Relaxed structures from a DFT study of Ru(C2H5)Cp(CO)2 adsorbed on Ru(0001)

They can include metastable forms and reference structures, such as a clean host or a free molecule. Learned potentials proposed many of the starting structures, and made any amorphous part.

A slab (C9H10O2Ru101), relaxed in rev-vdW-DF2 with the first 50 atoms held:
122
Lattice="13.5531 0 0 -6.7765 11.7373 0 0 0 25" pbc="T T F"
Ru 0 1.565 6
Ru 2.711 1.565 6
Ru 5.421 1.565 6
Ru 8.132 1.565 6
Ru 10.842 1.565 6
Ru -1.355 3.912 6
Ru 1.355 3.912 6
Ru 4.066 3.912 6
Ru 6.777 3.912 6
Ru 9.487 3.912 6
Ru -2.711 6.26 6
Ru 0 6.26 6
Ru 2.711 6.26 6
Ru 5.421 6.26 6
Ru 8.132 6.26 6
Ru -4.066 8.607 6
Ru -1.355 8.607 6
Ru 1.355 8.607 6
Ru 4.066 8.607 6
Ru 6.776 8.607 6
Ru -5.421 10.955 6
Ru -2.711 10.955 6
Ru 0 10.955 6
Ru 2.711 10.955 6
Ru 5.421 10.955 6
Ru 1.355 0.782 8.138
Ru 4.066 0.782 8.138
Ru 6.777 0.782 8.138
Ru 9.487 0.782 8.138
Ru 12.198 0.782 8.138
Ru 0 3.13 8.138
Ru 2.711 3.13 8.138
Ru 5.421 3.13 8.138
Ru 8.132 3.13 8.138
Ru 10.843 3.13 8.138
Ru -1.355 5.477 8.138
Ru 1.355 5.477 8.138
Ru 4.066 5.477 8.138
Ru 6.777 5.477 8.138
Ru 9.487 5.477 8.138
Ru -2.711 7.825 8.138
Ru 0 7.825 8.138
Ru 2.711 7.825 8.138
Ru 5.421 7.825 8.138
Ru 8.132 7.825 8.138
Ru -4.066 10.172 8.138
Ru -1.355 10.172 8.138
Ru 1.355 10.172 8.138
Ru 4.066 10.172 8.138
Ru 6.777 10.172 8.138
Ru 2.705 1.544 10.283
Ru 0.014 1.556 10.295
Ru 5.426 1.568 10.266
Ru 8.134 1.562 10.275
Ru 10.845 1.565 10.278
Ru -1.356 3.909 10.277
Ru 1.345 3.921 10.27
Ru 4.067 3.919 10.269
Ru 6.78 3.911 10.275
Ru 9.487 3.912 10.269
Ru -2.708 6.258 10.275
Ru -0.001 6.264 10.275
Ru 2.708 6.265 10.266
Ru 5.418 6.261 10.277
Ru 8.133 6.256 10.276
Ru -4.065 8.6 10.262
Ru -1.361 8.612 10.275
Ru 1.353 8.609 10.274
Ru 4.061 8.608 10.267
Ru 6.772 8.608 10.27
Ru -5.408 10.966 10.283
Ru -2.717 10.963 10.258
Ru -0.005 10.956 10.277
Ru 2.707 10.953 10.277
Ru 5.412 10.96 10.274
Ru 6.792 0.785 12.334
Ru 9.488 0.783 12.343
Ru 12.173 0.8 12.34
Ru -0.034 3.147 12.337
Ru 5.464 3.147 12.324
Ru 8.136 3.126 12.339
Ru 10.846 3.126 12.34
Ru 2.709 3.203 12.334
Ru -1.356 5.476 12.343
Ru 1.336 5.509 12.329
Ru 4.08 5.502 12.327
Ru 6.774 5.476 12.336
Ru 9.493 5.471 12.338
Ru -2.707 7.808 12.333
Ru -0.004 7.822 12.339
Ru 2.709 7.826 12.345
Ru 5.407 7.799 12.327
Ru 8.136 7.775 12.322
Ru 6.718 10.142 12.349
Ru -1.362 10.175 12.349
Ru 1.353 10.175 12.34
Ru 4.033 10.173 12.33
Ru 4.119 0.794 12.422
Ru -4.05 10.106 12.427
Ru 1.357 0.787 12.502
C 2.859 1.677 13.916
C -5.356 10.558 13.968
O 2.894 2.834 14.423
O 7.187 9.987 14.447
H -1.31 9.796 14.71
Ru -3.885 11.621 14.792
H 0.447 1.124 14.996
H 5.798 0.678 15.318
C -1.955 10.396 15.362
C 5.025 0.027 15.719
C 1.074 0.733 15.81
H -3.477 8.89 16.038
C -3.069 9.896 16.105
H -6.2 11.577 16.206
H 1.842 2.662 16.495
C 4.026 0.387 16.663
C 1.268 1.802 16.865
C -3.564 10.957 16.908
H 3.921 1.358 17.135
H 0.272 2.18 17.157
H -4.393 10.889 17.606
H 1.743 1.428 17.785

A slab (C9H10O2Ru101), relaxed in rev-vdW-DF2 with the first 50 atoms held:
122
Lattice="13.5531 0 0 -6.7765 11.7373 0 0 0 25" pbc="T T F"
Ru 0 1.565 6
Ru 2.711 1.565 6
Ru 5.421 1.565 6
Ru 8.132 1.565 6
Ru 10.842 1.565 6
Ru -1.355 3.912 6
Ru 1.355 3.912 6
Ru 4.066 3.912 6
Ru 6.777 3.912 6
Ru 9.487 3.912 6
Ru -2.711 6.26 6
Ru 0 6.26 6
Ru 2.711 6.26 6
Ru 5.421 6.26 6
Ru 8.132 6.26 6
Ru -4.066 8.607 6
Ru -1.355 8.607 6
Ru 1.355 8.607 6
Ru 4.066 8.607 6
Ru 6.776 8.607 6
Ru -5.421 10.955 6
Ru -2.711 10.955 6
Ru 0 10.955 6
Ru 2.711 10.955 6
Ru 5.421 10.955 6
Ru 1.355 0.782 8.138
Ru 4.066 0.782 8.138
Ru 6.777 0.782 8.138
Ru 9.487 0.782 8.138
Ru 12.198 0.782 8.138
Ru 0 3.13 8.138
Ru 2.711 3.13 8.138
Ru 5.421 3.13 8.138
Ru 8.132 3.13 8.138
Ru 10.843 3.13 8.138
Ru -1.355 5.477 8.138
Ru 1.355 5.477 8.138
Ru 4.066 5.477 8.138
Ru 6.777 5.477 8.138
Ru 9.487 5.477 8.138
Ru -2.711 7.825 8.138
Ru 0 7.825 8.138
Ru 2.711 7.825 8.138
Ru 5.421 7.825 8.138
Ru 8.132 7.825 8.138
Ru -4.066 10.172 8.138
Ru -1.355 10.172 8.138
Ru 1.355 10.172 8.138
Ru 4.066 10.172 8.138
Ru 6.777 10.172 8.138
Ru 4.073 3.92 10.243
Ru 0 1.561 10.281
Ru 2.709 1.57 10.268
Ru 5.42 1.566 10.269
Ru 8.131 1.568 10.277
Ru 10.844 1.561 10.276
Ru -1.359 3.912 10.277
Ru 1.344 3.912 10.26
Ru 6.774 3.904 10.277
Ru 9.481 3.913 10.274
Ru -2.711 6.257 10.277
Ru -0.003 6.265 10.277
Ru 2.717 6.261 10.277
Ru 5.421 6.261 10.289
Ru 8.136 6.269 10.276
Ru -4.065 8.609 10.281
Ru -1.355 8.606 10.272
Ru 1.355 8.609 10.275
Ru 4.067 8.611 10.273
Ru 6.775 8.611 10.274
Ru -5.427 10.957 10.287
Ru -2.711 10.958 10.273
Ru 0.005 10.953 10.274
Ru 2.711 10.954 10.275
Ru 5.417 10.956 10.273
Ru 4.112 0.749 12.334
Ru 6.8 0.759 12.337
Ru 9.495 0.783 12.342
Ru 12.187 0.78 12.342
Ru -0.044 3.146 12.327
Ru 8.16 3.097 12.334
Ru 10.841 3.132 12.339
Ru -1.355 5.472 12.343
Ru 1.324 5.5 12.333
Ru 9.513 5.482 12.332
Ru -2.703 7.828 12.34
Ru 0.002 7.824 12.341
Ru 2.71 7.836 12.333
Ru 8.134 7.844 12.334
Ru 5.415 7.859 12.337
Ru -4.063 10.143 12.334
Ru -1.358 10.177 12.335
Ru 1.354 10.176 12.342
Ru 4.064 10.167 12.345
Ru 6.764 10.161 12.338
Ru 1.347 0.758 12.379
Ru 5.403 3.119 12.45
Ru 2.67 3.171 12.402
Ru 4.028 5.479 12.369
Ru 6.821 5.506 12.366
C 2.686 2.205 14.087
C 5.707 4.248 14.056
O 6.609 4.971 14.509
O 2.096 1.237 14.561
H 5.004 1.253 14.764
Ru 3.871 3.759 14.809
H 1.41 5.567 14.919
H 3.825 6.785 15.096
C 2.257 5.229 15.519
C 4.874 1.949 15.611
H 6.984 2.5 15.583
C 3.53 5.873 15.612
H 4.127 1.501 16.282
C 6.21 2.17 16.291
C 2.266 4.092 16.386
H 1.448 3.388 16.525
C 4.331 5.123 16.536
H 6.56 1.218 16.729
H 5.355 5.352 16.817
C 3.54 4.039 17.021
H 6.17 2.909 17.106
H 3.86 3.293 17.743

A slab (C9H10O2Ru101), relaxed in rev-vdW-DF2 with the first 50 atoms held:
122
Lattice="13.5531 0 0 -6.7765 11.7373 0 0 0 25" pbc="T T F"
Ru 0 1.565 6
Ru 2.711 1.565 6
Ru 5.421 1.565 6
Ru 8.132 1.565 6
Ru 10.842 1.565 6
Ru -1.355 3.912 6
Ru 1.355 3.912 6
Ru 4.066 3.912 6
Ru 6.777 3.912 6
Ru 9.487 3.912 6
Ru -2.711 6.26 6
Ru 0 6.26 6
Ru 2.711 6.26 6
Ru 5.421 6.26 6
Ru 8.132 6.26 6
Ru -4.066 8.607 6
Ru -1.355 8.607 6
Ru 1.355 8.607 6
Ru 4.066 8.607 6
Ru 6.776 8.607 6
Ru -5.421 10.955 6
Ru -2.711 10.955 6
Ru 0 10.955 6
Ru 2.711 10.955 6
Ru 5.421 10.955 6
Ru 1.355 0.782 8.138
Ru 4.066 0.782 8.138
Ru 6.777 0.782 8.138
Ru 9.487 0.782 8.138
Ru 12.198 0.782 8.138
Ru 0 3.13 8.138
Ru 2.711 3.13 8.138
Ru 5.421 3.13 8.138
Ru 8.132 3.13 8.138
Ru 10.843 3.13 8.138
Ru -1.355 5.477 8.138
Ru 1.355 5.477 8.138
Ru 4.066 5.477 8.138
Ru 6.777 5.477 8.138
Ru 9.487 5.477 8.138
Ru -2.711 7.825 8.138
Ru 0 7.825 8.138
Ru 2.711 7.825 8.138
Ru 5.421 7.825 8.138
Ru 8.132 7.825 8.138
Ru -4.066 10.172 8.138
Ru -1.355 10.172 8.138
Ru 1.355 10.172 8.138
Ru 4.066 10.172 8.138
Ru 6.777 10.172 8.138
Ru 6.794 3.915 10.24
Ru -0.003 1.562 10.274
Ru 2.709 1.569 10.281
Ru 5.417 1.568 10.26
Ru 8.121 1.571 10.269
Ru 10.846 1.562 10.275
Ru -1.356 3.914 10.281
Ru 1.349 3.908 10.291
Ru 4.052 3.922 10.257
Ru 9.487 3.909 10.275
Ru -2.713 6.262 10.277
Ru 0.003 6.261 10.274
Ru 2.711 6.261 10.276
Ru 5.42 6.25 10.28
Ru 8.128 6.261 10.276
Ru -4.068 8.607 10.273
Ru -1.358 8.606 10.276
Ru 1.35 8.609 10.278
Ru 4.067 8.611 10.276
Ru 6.776 8.609 10.274
Ru -5.424 10.956 10.278
Ru -2.712 10.953 10.274
Ru 0 10.963 10.286
Ru 2.714 10.951 10.277
Ru 5.424 10.952 10.268
Ru 4.045 0.722 12.329
Ru 1.339 0.768 12.34
Ru 12.218 0.775 12.335
Ru -0.02 3.123 12.339
Ru 10.877 3.149 12.333
Ru -1.363 5.479 12.342
Ru 1.345 5.491 12.337
Ru 4.054 5.516 12.33
Ru 6.783 5.498 12.342
Ru 9.501 5.479 12.333
Ru -2.714 7.823 12.343
Ru -0.001 7.823 12.342
Ru 2.712 7.827 12.342
Ru 5.414 7.827 12.341
Ru 8.126 7.819 12.338
Ru 1.355 10.128 12.335
Ru -4.066 10.171 12.337
Ru -1.353 10.16 12.338
Ru 4.08 10.152 12.335
Ru 6.781 10.168 12.344
Ru 6.741 0.764 12.438
Ru 9.537 0.757 12.356
Ru 2.679 3.142 12.375
Ru 5.408 3.131 12.389
Ru 8.108 3.175 12.415
C 8.006 1.545 13.868
C 4.628 2.945 14.162
O 9.024 1.032 14.424
O 3.51 2.992 14.645
H 5.059 0.439 14.737
Ru 6.578 2.745 14.803
H 6.692 5.778 15.019
H 9.061 4.457 15.092
H 0.457 11.167 15.439
C 5.623 0.895 15.571
C 8.156 4.176 15.627
C 6.906 4.87 15.585
C -0.227 11.602 16.181
H 4.874 1.265 16.285
C 8.018 3.062 16.518
C 5.996 4.185 16.454
H 4.959 4.457 16.634
H -0.827 10.773 16.597
H 8.791 2.334 16.751
H 7.167 0.265 17
C 6.691 3.086 17.038
H 6.275 2.376 17.746

A slab (C9H10O2Ru101), relaxed in rev-vdW-DF2 with the first 50 atoms held:
122
Lattice="13.5531 0 0 -6.7765 11.7373 0 0 0 25" pbc="T T F"
Ru 0 1.565 6
Ru 2.711 1.565 6
Ru 5.421 1.565 6
Ru 8.132 1.565 6
Ru 10.842 1.565 6
Ru -1.355 3.912 6
Ru 1.355 3.912 6
Ru 4.066 3.912 6
Ru 6.777 3.912 6
Ru 9.487 3.912 6
Ru -2.711 6.26 6
Ru 0 6.26 6
Ru 2.711 6.26 6
Ru 5.421 6.26 6
Ru 8.132 6.26 6
Ru -4.066 8.607 6
Ru -1.355 8.607 6
Ru 1.355 8.607 6
Ru 4.066 8.607 6
Ru 6.776 8.607 6
Ru -5.421 10.955 6
Ru -2.711 10.955 6
Ru 0 10.955 6
Ru 2.711 10.955 6
Ru 5.421 10.955 6
Ru 1.355 0.782 8.138
Ru 4.066 0.782 8.138
Ru 6.777 0.782 8.138
Ru 9.487 0.782 8.138
Ru 12.198 0.782 8.138
Ru 0 3.13 8.138
Ru 2.711 3.13 8.138
Ru 5.421 3.13 8.138
Ru 8.132 3.13 8.138
Ru 10.843 3.13 8.138
Ru -1.355 5.477 8.138
Ru 1.355 5.477 8.138
Ru 4.066 5.477 8.138
Ru 6.777 5.477 8.138
Ru 9.487 5.477 8.138
Ru -2.711 7.825 8.138
Ru 0 7.825 8.138
Ru 2.711 7.825 8.138
Ru 5.421 7.825 8.138
Ru 8.132 7.825 8.138
Ru -4.066 10.172 8.138
Ru -1.355 10.172 8.138
Ru 1.355 10.172 8.138
Ru 4.066 10.172 8.138
Ru 6.777 10.172 8.138
Ru 0.004 1.564 10.273
Ru 2.711 1.564 10.274
Ru 5.416 1.566 10.272
Ru 8.127 1.569 10.286
Ru 10.842 1.569 10.268
Ru -1.357 3.912 10.278
Ru 1.354 3.916 10.277
Ru 4.068 3.909 10.276
Ru 6.775 3.909 10.283
Ru 9.484 3.915 10.263
Ru -2.704 6.263 10.25
Ru 0 6.254 10.276
Ru 2.705 6.261 10.274
Ru 5.418 6.26 10.275
Ru 8.117 6.26 10.259
Ru -4.061 8.61 10.276
Ru -1.355 8.608 10.289
Ru 1.361 8.617 10.277
Ru 4.066 8.604 10.277
Ru 6.774 8.613 10.277
Ru -5.421 10.957 10.275
Ru -2.709 10.958 10.274
Ru -0.002 10.958 10.273
Ru 2.713 10.957 10.282
Ru 5.423 10.955 10.273
Ru 9.487 0.742 12.332
Ru 1.355 0.786 12.342
Ru 4.062 0.778 12.345
Ru 6.764 0.772 12.337
Ru 12.195 0.788 12.334
Ru 0.026 3.104 12.34
Ru 2.719 3.131 12.342
Ru 5.415 3.126 12.342
Ru 1.387 5.446 12.334
Ru 4.067 5.479 12.34
Ru 6.734 5.492 12.329
Ru 2.739 7.828 12.332
Ru 5.424 7.817 12.343
Ru 8.102 7.847 12.332
Ru -4.065 10.184 12.333
Ru -1.36 10.207 12.337
Ru 1.358 10.193 12.333
Ru 4.076 10.175 12.339
Ru 6.777 10.174 12.34
Ru 8.12 3.106 12.379
Ru 10.89 3.115 12.353
Ru 9.455 5.534 12.384
Ru -2.746 7.83 12.366
Ru 0.046 7.856 12.366
Ru -1.359 5.469 12.453
C 9.682 4.415 13.983
C -1.055 6.591 14.071
O 9.079 3.423 14.437
O -0.176 7.342 14.515
H -1.484 3.652 14.806
Ru -2.86 6.022 14.803
H 8.173 7.791 14.849
H -2.994 9.047 15.132
C 9.008 7.454 15.468
C -3.292 8.122 15.622
C -1.745 4.298 15.659
H 0.281 5.097 15.823
H 11.059 3.763 16.258
C 9.002 6.302 16.313
C -0.494 4.629 16.447
H 8.195 5.579 16.402
C -2.513 7.37 16.561
H -0.062 3.694 16.848
H -1.506 7.616 16.889
C -3.303 6.26 16.996
H -0.676 5.293 17.306
H -3.001 5.51 17.721
